Relaxed point defects in MgAsCs (P4/nmm)

Each is one defect in a periodic cell, named by the atoms that it adds and removes. Nearby atoms may have rearranged, and its site needn't be the most stable one. Unless it was free, the lattice is the bulk crystal's, which may come from another functional.

One Cs vacancy (As36Cs35Mg36, charge -1), relaxed in r2SCAN:
107
Lattice="0 13.9077 -8.6691 13.9077 0 -8.6691 -13.9077 0 -8.6691" pbc="T T T"
Cs -1.052 12.856 -22.854
Cs 3.37 12.857 -22.852
Cs -3.467 10.441 -20.429
Cs 1.158 10.489 -20.413
As -5.795 8.113 -18.767
As -1.16 8.107 -18.775
As 3.478 8.108 -18.776
As -5.801 12.748 -18.775
As -1.184 12.723 -18.774
As 3.503 12.723 -18.775
As 8.118 12.748 -18.776
Mg 1.159 3.479 -17.382
Mg 1.16 12.786 -17.418
Mg -3.468 3.478 -17.336
Mg -5.791 5.792 -17.332
Mg -1.16 5.786 -17.336
Mg 3.478 5.786 -17.336
Mg -8.116 8.117 -17.332
Mg -3.474 8.109 -17.332
Mg 1.159 8.111 -17.341
Mg 5.792 8.109 -17.333
Mg -10.43 10.441 -17.335
Mg -5.799 10.434 -17.332
Mg -1.163 10.436 -17.341
Mg 3.481 10.437 -17.341
Mg 8.116 10.434 -17.333
Mg -8.122 12.748 -17.335
Mg -3.471 12.745 -17.341
Mg 5.789 12.745 -17.341
Mg 10.44 12.748 -17.336
As 1.159 1.16 -16.005
As -8.103 5.805 -15.887
As -3.469 5.787 -15.891
As 1.159 5.778 -15.91
As 5.787 5.786 -15.892
As -8.121 10.439 -15.891
As -3.486 10.421 -15.887
As 1.159 10.43 -15.917
As 5.805 10.421 -15.888
As 10.439 10.439 -15.892
Cs -5.779 3.466 -14.259
Cs 8.098 3.468 -14.26
Cs -10.441 8.129 -14.259
Cs -5.795 8.113 -14.252
Cs -1.148 8.097 -14.259
Cs 3.468 8.098 -14.26
Cs 12.758 8.128 -14.26
Cs -5.81 12.76 -14.259
Cs -1.148 12.76 -14.29
Cs 3.467 12.759 -14.292
Cs 8.128 12.758 -14.26
Cs -1.051 3.369 -14.183
Cs 3.37 3.37 -14.185
Cs 8.113 8.113 -14.25
Cs -8.098 1.159 -11.766
Cs -12.75 5.81 -11.766
Cs -8.11 5.798 -11.762
Cs -3.466 5.785 -11.76
Cs 5.785 5.786 -11.759
Cs 10.427 5.798 -11.761
Cs -8.124 10.442 -11.76
Cs -3.479 10.429 -11.762
Cs 1.16 10.416 -11.766
Cs 5.798 10.428 -11.761
Cs -3.418 1.158 -11.743
Cs 5.736 1.161 -11.743
Cs 1.16 5.737 -11.743
As -10.421 3.487 -10.141
As -5.8 3.478 -10.107
As -1.185 3.504 -10.106
As 3.502 3.503 -10.105
As 8.119 3.478 -10.106
As 12.739 3.487 -10.141
As -5.795 8.113 -10.099
As -1.16 8.119 -10.107
As 3.478 8.12 -10.106
As -1.169 12.739 -10.14
As 3.487 12.74 -10.14
Mg -10.428 1.16 -8.713
Mg -5.797 1.159 -8.672
Mg -1.121 1.16 -8.749
Mg 3.439 1.159 -8.749
Mg 8.115 1.159 -8.672
Mg 12.747 1.159 -8.713
Mg 1.158 3.44 -8.748
Mg -8.122 3.478 -8.667
Mg -3.471 3.481 -8.672
Mg 5.789 3.481 -8.671
Mg -5.798 5.792 -8.664
Mg -1.163 5.79 -8.672
Mg 3.481 5.79 -8.671
Mg -3.474 8.117 -8.664
Mg 1.159 8.115 -8.672
Mg -1.16 10.44 -8.667
Mg 1.159 12.747 -8.713
As -8.13 1.159 -7.241
As -3.477 1.159 -7.248
As 1.159 1.159 -7.244
As 5.795 1.159 -7.248
As 10.448 1.159 -7.241
As -3.486 5.805 -7.219
As 1.159 5.795 -7.247
As 1.159 10.449 -7.241
Cs -1.148 3.467 -5.623
Cs 3.466 3.466 -5.621
Cs -3.492 1.16 -3.097
Cs 1.159 1.159 -3.092

One Mg vacancy (As36Cs36Mg35, charge -2), relaxed in r2SCAN:
107
Lattice="0 13.9077 -8.6691 13.9077 0 -8.6691 -13.9077 0 -8.6691" pbc="T T T"
Cs 3.476 12.918 -23.094
Cs -1.165 12.731 -22.917
Cs -3.484 10.441 -20.419
Cs 1.179 10.461 -20.443
As -1.172 3.474 -18.766
As -5.794 8.102 -18.772
As -1.16 8.123 -18.773
As 3.477 8.184 -18.788
As -5.782 12.752 -18.765
As -1.146 12.752 -18.779
As 3.477 12.764 -18.779
As 8.1 12.751 -18.779
Mg 3.477 5.825 -17.396
Mg -1.187 1.159 -17.28
Mg 1.251 3.387 -17.338
Mg -1.139 5.775 -17.338
Mg -3.477 8.113 -17.338
Mg 1.167 8.12 -17.341
Mg 5.788 8.12 -17.341
Mg -5.814 10.45 -17.338
Mg -1.153 10.437 -17.338
Mg 8.108 10.436 -17.338
Mg 3.477 10.45 -17.344
Mg -12.656 12.839 -17.338
Mg -8.204 12.839 -17.338
Mg -3.47 12.756 -17.336
Mg 1.163 12.753 -17.338
Mg 5.791 12.753 -17.338
Mg 10.424 12.756 -17.335
As -3.487 5.796 -15.904
As 1.163 5.809 -15.911
As 5.791 5.809 -15.911
As -8.116 10.417 -15.91
As -3.466 10.43 -15.904
As 1.162 10.444 -15.897
As 5.793 10.443 -15.897
As 10.421 10.429 -15.904
As 0.976 1.16 -15.817
Cs 3.479 3.307 -14.425
Cs -10.43 8.128 -14.261
Cs -5.804 8.12 -14.257
Cs -1.149 8.105 -14.258
Cs 3.478 8.096 -14.262
Cs 8.104 8.106 -14.257
Cs 12.758 8.119 -14.257
Cs -5.824 3.455 -14.233
Cs -1.164 3.492 -14.249
Cs 8.119 3.494 -14.248
Cs -5.788 12.733 -14.248
Cs 3.477 12.741 -14.241
Cs -1.128 12.77 -14.233
Cs 8.083 12.769 -14.233
Cs 1.151 1.159 -11.766
Cs 5.803 1.159 -11.766
Cs -12.764 5.801 -11.758
Cs -8.096 5.801 -11.759
Cs -3.484 5.786 -11.751
Cs 1.179 5.764 -11.774
Cs 5.774 5.765 -11.773
Cs 10.438 5.785 -11.75
Cs -3.47 10.44 -11.751
Cs 1.142 10.424 -11.759
Cs 5.81 10.424 -11.758
Cs -8.133 10.461 -11.774
Cs -3.494 1.159 -11.746
Cs -8.283 1.16 -11.581
As -10.431 3.662 -10.192
As 3.478 12.564 -10.191
As -5.781 3.474 -10.097
As -1.146 3.474 -10.11
As 3.477 3.461 -10.109
As 8.1 3.474 -10.11
As 3.477 8.042 -10.118
As -5.794 8.123 -10.104
As -1.16 8.102 -10.104
As -1.172 12.752 -10.095
Mg -1.14 1.159 -8.663
Mg 3.477 1.159 -8.669
Mg 8.094 1.159 -8.663
Mg -8.205 3.386 -8.67
Mg -3.47 3.469 -8.667
Mg 1.163 3.472 -8.669
Mg 5.791 3.472 -8.669
Mg 10.424 3.469 -8.667
Mg -5.814 5.775 -8.669
Mg -1.153 5.789 -8.669
Mg 3.477 5.776 -8.675
Mg 8.107 5.789 -8.669
Mg -3.477 8.113 -8.669
Mg 1.166 8.105 -8.672
Mg 5.787 8.105 -8.671
Mg -1.139 10.45 -8.669
Mg 3.477 10.401 -8.726
Mg -5.766 1.159 -8.612
As -3.406 1.159 -7.22
As 1.174 1.158 -7.229
As 5.78 1.158 -7.228
As 10.361 1.159 -7.22
As -3.467 5.796 -7.234
As 1.162 5.782 -7.228
As 5.793 5.781 -7.228
As 1.163 10.416 -7.241
As -7.929 1.158 -7.148
Cs -1.128 3.456 -5.564
Cs 3.477 3.483 -5.572
Cs -3.46 1.159 -3.076
Cs 1.329 1.157 -2.912
